Relaxed structures: P-6m2 MoP(10-11) on P42/mnm FeGa3(111)

5 cells of MoP(10-11) on 1 of FeGa3(111), with [10-1-2] along [1-10]; the film is strained by +3.0% and −3.4% in the plane and +0.3% along its normal. The learned potential PET-MAD placed the film on the substrate, for up to three pairs of terminations. DFT then relaxed up to 6 Å on each side of the interface, with the rest of the substrate held and the rest of the film rigid, and the same atoms of each slab alone.

The interface (28 Fe, 84 Ga, 30 Mo and 30 P atoms), relaxed in r2SCAN+rVV10:
172
Lattice="8.7224 0 0 4.3612 7.7951 0 0 0 51.2" pbc="T T F"
Ga 8.53 4.036 6.892
Ga 11.066 5.722 7.182
Ga 2.98 2.738 7.937
Ga 5.714 2.808 8.002
Fe 4.352 0.864 8.121
Ga 2.052 0.229 8.391
Ga 6.657 0.267 8.354
Ga 8.558 6.334 8.536
Fe 10.093 4.198 8.748
Fe 7.408 4.171 8.855
Ga 8.726 2.107 8.979
Fe 4.354 7.605 9.434
Ga 5.718 5.622 9.506
Ga 11.726 5.593 9.758
Ga 4.369 1.186 10.38
Ga 2.19 2.958 10.571
Ga 6.57 2.953 10.623
Ga 8.767 4.741 10.747
Ga 1.373 0.349 11.334
Ga 7.337 0.353 11.336
Fe 4.362 6.111 11.68
Ga 4.366 3.784 12.121
Ga 6.54 5.638 12.328
Fe 2.999 1.735 12.37
Fe 5.717 1.728 12.382
Ga 10.918 5.651 12.405
Ga 8.722 7.496 12.636
Fe 8.722 5.169 13.044
Ga 7.368 3.136 13.32
Ga 10.077 3.136 13.32
Ga 4.361 6.572 14.005
Ga 2.181 0.507 14.177
Ga 6.542 0.507 14.177
Ga 4.361 2.238 14.348
Ga 7.368 5.673 15.033
Ga 10.077 5.673 15.033
Fe 8.722 3.64 15.309
Ga 8.722 1.314 15.718
Ga 2.181 3.185 15.984
Ga 6.542 3.185 15.984
Fe 5.728 7.082 15.984
Fe 11.717 7.082 15.984
Ga 4.361 5.056 16.251
Fe 4.361 2.729 16.659
Ga 3.007 0.696 16.935
Ga 5.716 0.696 16.935
Ga 8.722 4.132 17.62
Ga 6.542 5.863 17.791
Ga 10.903 5.863 17.791
Ga 4.361 7.593 17.963
Ga 3.007 3.233 18.648
Ga 5.716 3.233 18.648
Fe 4.361 1.2 18.924
Ga 8.722 6.669 19.332
Ga 2.181 0.745 19.599
Ga 6.542 0.745 19.599
Fe 7.356 4.643 19.599
Fe 10.089 4.643 19.599
Ga 8.722 2.616 19.865
Fe 8.722 0.289 20.274
Ga 5.716 6.051 20.55
Ga 11.729 6.051 20.55
Ga 4.361 1.692 21.235
Ga 2.181 3.422 21.406
Ga 6.542 3.422 21.406
Ga 8.722 5.153 21.578
Ga 1.355 0.793 22.263
Ga 7.368 0.793 22.263
Fe 4.361 6.556 22.539
Ga 4.361 4.229 22.947
Fe 2.995 2.203 23.214
Fe 5.728 2.203 23.214
Ga 6.542 6.1 23.214
Ga 10.903 6.1 23.214
Ga 4.361 0.176 23.48
Fe 8.722 5.644 23.889
Ga 7.368 3.611 24.165
Ga 10.077 3.611 24.165
Ga 4.361 7.047 24.85
Ga 2.181 0.982 25.021
Ga 6.542 0.982 25.021
Ga 4.361 2.713 25.193
Ga 7.368 6.149 25.877
Ga 10.077 6.149 25.877
Fe 8.722 4.115 26.154
Ga 8.71 1.791 26.598
Ga 2.212 3.628 26.692
Ga 6.546 3.629 26.849
Fe 5.713 7.575 26.835
Fe 11.725 7.575 26.882
Ga 4.369 5.533 27.105
Fe 4.366 3.189 27.473
Ga 5.713 1.144 27.912
Ga 2.941 1.174 27.904
Ga 8.748 4.556 28.452
Ga 6.636 6.355 28.522
Ga 10.937 6.354 28.675
Ga 8.771 0.303 28.936
Ga 2.903 3.719 29.213
Ga 5.656 3.634 29.544
Fe 4.288 1.715 29.784
Ga 8.815 7.184 30.156
Fe 7.281 5.073 30.301
Fe 10.062 5.065 30.406
Ga 8.803 2.915 30.798
Ga 5.458 6.299 30.978
Ga 2.502 0.935 31.094
Ga 6.317 1.63 31.141
Ga 11.467 6.728 31.431
Fe 8.869 0.596 31.458
Ga 3.011 3.508 31.601
Ga 8.468 5.256 32.195
Mo 6.503 3.628 33.503
Mo 10.848 5.167 33.51
Mo 6.509 6.772 33.45
Mo 6.516 0.577 33.556
Mo 2.134 2.009 33.562
P 4.593 2.091 33.618
P 4.595 5.158 33.597
P 8.958 0.507 33.654
P 8.992 3.549 33.792
P 9.018 6.893 33.756
Mo 3.974 0.561 35.55
Mo 3.971 3.637 35.517
Mo 8.351 5.209 35.543
Mo 3.977 6.739 35.489
Mo 8.339 2.056 35.563
P 6.449 6.752 35.839
P 6.46 0.514 35.904
P 2.089 2.09 35.909
P 6.462 3.638 35.851
P 10.825 5.198 35.884
Mo 5.892 5.2 37.644
Mo 1.526 0.517 37.653
Mo 5.883 2.083 37.653
Mo 10.253 3.648 37.667
Mo 10.255 6.754 37.66
P 4.012 6.758 37.95
P 4.005 0.52 37.971
P 8.37 2.082 37.978
P 4.013 3.647 37.956
P 8.366 5.201 37.959
Mo 7.787 0.523 39.745
Mo 3.425 2.082 39.745
Mo 7.787 3.641 39.745
Mo 3.426 5.2 39.745
Mo 7.787 6.76 39.745
P 1.551 0.523 40.089
P 5.912 2.082 40.089
P 10.273 3.641 40.089
P 5.912 5.2 40.089
P 10.273 6.759 40.089
Mo 5.309 0.523 41.842
Mo 9.67 2.082 41.842
Mo 5.309 3.641 41.842
Mo 9.671 5.2 41.842
Mo 5.309 6.76 41.842
P 7.767 0.522 42.177
P 3.405 2.081 42.177
P 7.767 3.64 42.177
P 3.405 5.199 42.177
P 7.767 6.758 42.177
Mo 2.732 0.523 43.824
Mo 7.093 2.082 43.824
Mo 2.732 3.641 43.824
Mo 7.093 5.2 43.824
Mo 11.454 6.759 43.824
P 5.257 0.521 44.329
P 9.618 2.08 44.329
P 5.257 3.639 44.329
P 9.618 5.199 44.329
P 5.257 6.758 44.329

The strained slab of P-6m2 MoP(10-11) alone (30 Mo and 30 P atoms), relaxed in r2SCAN+rVV10:
60
Lattice="8.7224 0 0 4.3612 7.7951 0 0 0 24" pbc="T T F"
P 8.929 0.534 6.56
P 4.567 2.093 6.559
P 8.928 3.652 6.559
P 4.567 5.211 6.559
P 8.929 6.77 6.56
Mo 6.468 0.53 6.658
Mo 2.107 2.09 6.659
Mo 6.468 3.648 6.659
Mo 10.83 5.206 6.659
Mo 6.468 6.766 6.659
Mo 3.947 0.531 8.574
Mo 8.309 2.09 8.574
Mo 3.947 3.649 8.574
Mo 8.309 5.208 8.574
Mo 3.947 6.767 8.575
P 6.439 0.53 8.929
P 2.077 2.089 8.929
P 6.439 3.648 8.929
P 10.8 5.208 8.929
P 6.439 6.767 8.929
Mo 1.483 0.533 10.703
Mo 5.844 2.092 10.703
Mo 10.206 3.651 10.703
Mo 5.844 5.21 10.703
Mo 10.206 6.769 10.703
P 3.965 0.531 10.991
P 8.326 2.09 10.991
P 3.965 3.649 10.991
P 8.326 5.208 10.991
P 3.965 6.767 10.991
Mo 7.728 0.532 12.783
Mo 3.367 2.091 12.783
Mo 7.728 3.651 12.783
Mo 3.367 5.21 12.783
Mo 7.728 6.769 12.783
P 1.492 0.532 13.127
P 5.853 2.091 13.127
P 10.214 3.65 13.127
P 5.853 5.209 13.127
P 10.214 6.768 13.127
Mo 5.25 0.532 14.88
Mo 9.612 2.091 14.88
Mo 5.25 3.651 14.88
Mo 9.612 5.21 14.88
Mo 5.25 6.769 14.88
P 7.708 0.531 15.215
P 3.347 2.09 15.215
P 7.708 3.649 15.215
P 3.347 5.208 15.215
P 7.708 6.767 15.215
Mo 2.673 0.532 16.862
Mo 7.034 2.091 16.862
Mo 2.673 3.65 16.862
Mo 7.034 5.209 16.862
Mo 11.395 6.768 16.862
P 5.198 0.531 17.367
P 9.559 2.09 17.367
P 5.198 3.649 17.367
P 9.559 5.208 17.367
P 5.198 6.767 17.367

The interface (28 Fe, 84 Ga, 30 Mo and 30 P atoms), relaxed in r2SCAN+rVV10:
172
Lattice="8.7224 0 0 4.3612 7.7951 0 0 0 50.4" pbc="T T F"
Ga 10.924 5.12 6.683
Ga 4.217 6.536 6.996
Ga 2.923 2.699 7.671
Ga 5.749 2.848 7.724
Fe 4.367 0.881 7.84
Ga 8.668 6.261 8.011
Ga 2.164 0.162 8.166
Ga 6.554 0.242 8.233
Ga 8.719 2.065 8.475
Fe 9.943 4.152 8.515
Fe 7.532 4.137 8.599
Fe 4.374 7.55 9.018
Ga 5.764 5.511 9.34
Ga 11.694 5.523 9.436
Ga 4.37 1.202 10.098
Ga 2.116 2.92 10.297
Ga 6.628 2.917 10.327
Ga 8.739 4.817 10.491
Ga 1.365 0.308 11.03
Ga 7.371 0.311 11.046
Fe 4.361 6.081 11.363
Ga 4.366 3.753 11.806
Fe 2.985 1.719 12.073
Fe 5.738 1.713 12.082
Ga 6.524 5.641 12.088
Ga 10.92 5.647 12.112
Ga 8.722 7.496 12.351
Fe 8.722 5.169 12.759
Ga 7.368 3.136 13.035
Ga 10.077 3.136 13.035
Ga 4.361 6.572 13.72
Ga 2.181 0.507 13.892
Ga 6.542 0.507 13.892
Ga 4.361 2.238 14.063
Ga 7.368 5.673 14.748
Ga 10.077 5.673 14.748
Fe 8.722 3.64 15.024
Ga 8.722 1.314 15.433
Ga 2.181 3.185 15.699
Ga 6.542 3.185 15.699
Fe 5.728 7.082 15.699
Fe 11.717 7.082 15.699
Ga 4.361 5.056 15.965
Fe 4.361 2.729 16.374
Ga 3.007 0.696 16.65
Ga 5.716 0.696 16.65
Ga 8.722 4.132 17.335
Ga 6.542 5.863 17.506
Ga 10.903 5.863 17.506
Ga 4.361 7.593 17.678
Ga 3.007 3.233 18.363
Ga 5.716 3.233 18.363
Fe 4.361 1.2 18.639
Ga 8.722 6.669 19.047
Ga 2.181 0.745 19.314
Ga 6.542 0.745 19.314
Fe 7.356 4.643 19.314
Fe 10.089 4.643 19.314
Ga 8.722 2.616 19.58
Fe 8.722 0.289 19.989
Ga 5.716 6.051 20.265
Ga 11.729 6.051 20.265
Ga 4.361 1.692 20.95
Ga 2.181 3.422 21.121
Ga 6.542 3.422 21.121
Ga 8.722 5.153 21.293
Ga 1.355 0.793 21.977
Ga 7.368 0.793 21.977
Fe 4.361 6.556 22.254
Ga 4.361 4.229 22.662
Fe 2.995 2.203 22.928
Fe 5.728 2.203 22.928
Ga 6.542 6.1 22.928
Ga 10.903 6.1 22.928
Ga 4.361 0.176 23.195
Fe 8.722 5.644 23.603
Ga 7.368 3.611 23.88
Ga 10.077 3.611 23.88
Ga 4.361 7.047 24.564
Ga 2.181 0.982 24.736
Ga 6.542 0.982 24.736
Ga 4.361 2.713 24.907
Ga 7.368 6.149 25.592
Ga 10.077 6.149 25.592
Fe 8.722 4.115 25.868
Ga 8.722 1.789 26.296
Ga 6.53 3.602 26.415
Ga 2.167 3.647 26.51
Fe 5.754 7.581 26.571
Fe 11.721 7.56 26.569
Ga 4.355 5.564 26.819
Fe 4.329 3.206 27.168
Ga 5.655 1.147 27.462
Ga 3.009 1.179 27.637
Ga 8.724 4.612 28.213
Ga 6.68 6.443 28.385
Ga 10.885 6.363 28.385
Ga 0.189 0.33 28.583
Ga 5.691 3.983 28.827
Ga 2.931 3.596 29.143
Fe 4.459 1.726 29.549
Ga 6.802 1.426 29.759
Fe 7.274 5.074 30.208
Fe 10.104 5.129 30.18
Ga 8.68 7.167 30.256
Ga 8.737 3.188 30.467
Fe 8.75 0.89 30.921
Ga 2.475 1.473 30.929
Ga 5.662 6.613 30.868
Ga 5.682 3.235 31.07
Ga 11.292 7.123 31.091
Ga 3.161 4.572 31.511
P 7.959 4.696 32.811
Mo 5.505 1.417 32.901
Mo 9.925 3.104 32.86
P 7.997 1.531 33.046
Mo 5.467 4.76 32.978
Mo 9.863 6.168 32.982
Mo 1.188 0.042 33.094
P 7.969 7.706 33.082
P 3.678 3.039 33.254
P 3.651 6.288 33.308
Mo 7.348 3.113 34.878
Mo 7.325 0.031 34.988
Mo 2.978 1.51 34.978
Mo 3.013 4.654 35.023
Mo 7.374 6.216 34.972
P 5.461 1.563 35.289
P 9.805 3.109 35.273
P 5.507 4.661 35.336
P 9.834 6.216 35.343
P 5.478 7.761 35.414
Mo 4.897 0 37.092
Mo 9.259 1.56 37.099
Mo 4.915 3.108 37.092
Mo 9.261 4.653 37.09
Mo 4.898 6.198 37.119
P 3.016 1.554 37.406
P 7.378 3.107 37.37
P 3.014 4.657 37.422
P 7.391 6.224 37.407
P 11.74 7.787 37.418
Mo 6.802 1.548 39.188
Mo 2.441 3.107 39.188
Mo 6.802 4.666 39.188
Mo 11.164 6.225 39.188
Mo 6.802 7.784 39.188
P 9.289 1.547 39.532
P 4.928 3.106 39.532
P 9.289 4.665 39.532
P 4.928 6.224 39.532
P 9.289 7.783 39.532
Mo 4.325 1.548 41.286
Mo 8.686 3.107 41.286
Mo 4.325 4.666 41.286
Mo 8.686 6.225 41.286
Mo 13.047 7.784 41.286
P 6.782 1.546 41.621
P 2.421 3.105 41.621
P 6.782 4.664 41.621
P 11.143 6.223 41.621
P 6.782 7.782 41.621
Mo 1.747 1.547 43.268
Mo 6.108 3.106 43.268
Mo 10.47 4.665 43.268
Mo 6.108 6.224 43.268
Mo 10.47 7.783 43.268
P 4.272 1.546 43.773
P 8.633 3.105 43.773
P 4.272 4.664 43.773
P 8.633 6.223 43.773
P 12.995 7.782 43.773
